Relaxed structures: K2SeI4

In K2SeI4, every K atom was replaced by Na, Rb or Cs. Each began in the structure of K2SeI4, and the atoms and the lattice relaxed within its symmetry.

K2SeI4 (I4/mmm), relaxed in LDA (our DFT code):
{"group": "I4/mmm", "cell": {"a": 7.83, "c": 8.696}, "sites": [["I", "8h", 0.2492, 0.2492, 0.5], ["K", "4d", 0, 0.5, 0.25], ["Se", "2a", 0, 0, 0]]}

K2SeI4 (I4/mmm), relaxed in LAK (VASP):
{"group": "I4/mmm", "cell": {"a": 8.179, "c": 9.063}, "sites": [["I", "8h", 0.2463, 0.2463, 0], ["K", "4d", 0, 0.5, 0.25], ["Se", "2a", 0, 0, 0]]}

K2SeI4 (I4/mmm), relaxed in HSE06 (VASP):
{"group": "I4/mmm", "cell": {"a": 8.194, "c": 9.357}, "sites": [["I", "8h", 0.2412, 0.2412, 0], ["K", "4d", 0, 0.5, 0.25], ["Se", "2a", 0, 0, 0]]}

K2SeI4 (I4/mmm), relaxed in optB88-vdW (CP2K):
{"group": "I4/mmm", "cell": {"a": 8.116, "c": 8.945}, "sites": [["I", "8h", 0.2496, 0.2496, 0], ["K", "4d", 0, 0.5, 0.25], ["Se", "2a", 0, 0, 0]]}

Na2SeI4 (I4/mmm), unstable to distortion according to a learned potential, relaxed in PBEsol (VASP):
{"group": "I4/mmm", "cell": {"a": 7.789, "c": 8.322}, "sites": [["I", "8h", 0.2479, 0.2479, 0.5], ["Na", "4d", 0, 0.5, 0.25], ["Se", "2a", 0, 0, 0]]}

Na2SeI4 (I4/mmm), unstable to distortion according to a learned potential, relaxed in LAK (VASP):
{"group": "I4/mmm", "cell": {"a": 7.989, "c": 8.45}, "sites": [["I", "8h", 0.2496, 0.2496, 0.5], ["Na", "4d", 0, 0.5, 0.25], ["Se", "2a", 0, 0, 0]]}

Na2SeI4 (I4/mmm), unstable to distortion according to a learned potential, relaxed in HSE06 (VASP):
{"group": "I4/mmm", "cell": {"a": 7.92, "c": 8.537}, "sites": [["I", "8h", 0.248, 0.248, 0], ["Na", "4d", 0, 0.5, 0.25], ["Se", "2a", 0, 0, 0]]}

Na2SeI4 (I4/mmm), unstable to distortion according to a learned potential, relaxed in optB88-vdW (CP2K):
{"group": "I4/mmm", "cell": {"a": 7.913, "c": 8.336}, "sites": [["I", "8h", 0.2462, 0.2462, 0.5], ["Na", "4d", 0, 0.5, 0.25], ["Se", "2a", 0, 0, 0]]}

Rb2SeI4 (I4/mmm), relaxed in PBEsol (VASP):
{"group": "I4/mmm", "cell": {"a": 8.115, "c": 9.58}, "sites": [["I", "8h", 0.244, 0.244, 0], ["Rb", "4d", 0, 0.5, 0.25], ["Se", "2a", 0, 0, 0]]}

Rb2SeI4 (I4/mmm), relaxed in LAK (VASP):
{"group": "I4/mmm", "cell": {"a": 8.301, "c": 9.528}, "sites": [["I", "8h", 0.2435, 0.2435, 0], ["Rb", "4d", 0, 0.5, 0.25], ["Se", "2a", 0, 0, 0]]}

Rb2SeI4 (I4/mmm), relaxed in HSE06 (VASP):
{"group": "I4/mmm", "cell": {"a": 8.339, "c": 9.806}, "sites": [["I", "8h", 0.2375, 0.2375, 0], ["Rb", "4d", 0, 0.5, 0.25], ["Se", "2a", 0, 0, 0]]}

Rb2SeI4 (I4/mmm), relaxed in optB88-vdW (CP2K):
{"group": "I4/mmm", "cell": {"a": 8.232, "c": 9.421}, "sites": [["I", "8h", 0.2469, 0.2469, 0], ["Rb", "4d", 0, 0.5, 0.25], ["Se", "2a", 0, 0, 0]]}

Cs2SeI4 (I4/mmm), relaxed in PBEsol (VASP):
{"group": "I4/mmm", "cell": {"a": 8.236, "c": 10.231}, "sites": [["Cs", "4d", 0, 0.5, 0.25], ["I", "8h", 0.2408, 0.2408, 0], ["Se", "2a", 0, 0, 0]]}

Cs2SeI4 (I4/mmm), relaxed in LDA (our DFT code):
{"group": "I4/mmm", "cell": {"a": 8.0, "c": 9.936}, "sites": [["Cs", "4d", 0, 0.5, 0.25], ["I", "8h", 0.2465, 0.2465, 0], ["Se", "2a", 0, 0, 0]]}

Cs2SeI4 (I4/mmm), relaxed in LAK (VASP):
{"group": "I4/mmm", "cell": {"a": 8.439, "c": 10.292}, "sites": [["Cs", "4d", 0, 0.5, 0.25], ["I", "8h", 0.2401, 0.2401, 0], ["Se", "2a", 0, 0, 0]]}

Cs2SeI4 (I4/mmm), relaxed in optB88-vdW (CP2K):
{"group": "I4/mmm", "cell": {"a": 8.366, "c": 10.196}, "sites": [["Cs", "4d", 0, 0.5, 0.25], ["I", "8h", 0.2436, 0.2436, 0], ["Se", "2a", 0, 0, 0]]}

Rb2SeI4 (I4/mmm), held on the lattice of K2SeI4, relaxed in r2SCAN (our DFT code):
{"group": "I4/mmm", "cell": {"a": 8.162, "c": 9.176}, "sites": [["I", "8h", 0.2446, 0.2446, 0], ["Rb", "4d", 0, 0.5, 0.25], ["Se", "2a", 0, 0, 0]]}

Rb2SeI4 (I4/mmm), held on the lattice of K2SeI4, relaxed in PBEsol (VASP):
{"group": "I4/mmm", "cell": {"a": 8.01, "c": 9.103}, "sites": [["I", "8h", 0.2468, 0.2468, 0], ["Rb", "4d", 0, 0.5, 0.25], ["Se", "2a", 0, 0, 0]]}

Rb2SeI4 (I4/mmm), held on the lattice of K2SeI4, relaxed in LAK (VASP):
{"group": "I4/mmm", "cell": {"a": 8.179, "c": 9.064}, "sites": [["I", "8h", 0.2464, 0.2464, 0], ["Rb", "4d", 0, 0.5, 0.25], ["Se", "2a", 0, 0, 0]]}

Rb2SeI4 (I4/mmm), held on the lattice of K2SeI4, relaxed in HSE06 (VASP):
{"group": "I4/mmm", "cell": {"a": 8.196, "c": 9.357}, "sites": [["I", "8h", 0.2411, 0.2411, 0], ["Rb", "4d", 0, 0.5, 0.25], ["Se", "2a", 0, 0, 0]]}

Rb2SeI4 (I4/mmm), held on the lattice of K2SeI4, relaxed in optB88-vdW (CP2K):
{"group": "I4/mmm", "cell": {"a": 8.116, "c": 8.945}, "sites": [["I", "8h", 0.2498, 0.2498, 0], ["Rb", "4d", 0, 0.5, 0.25], ["Se", "2a", 0, 0, 0]]}
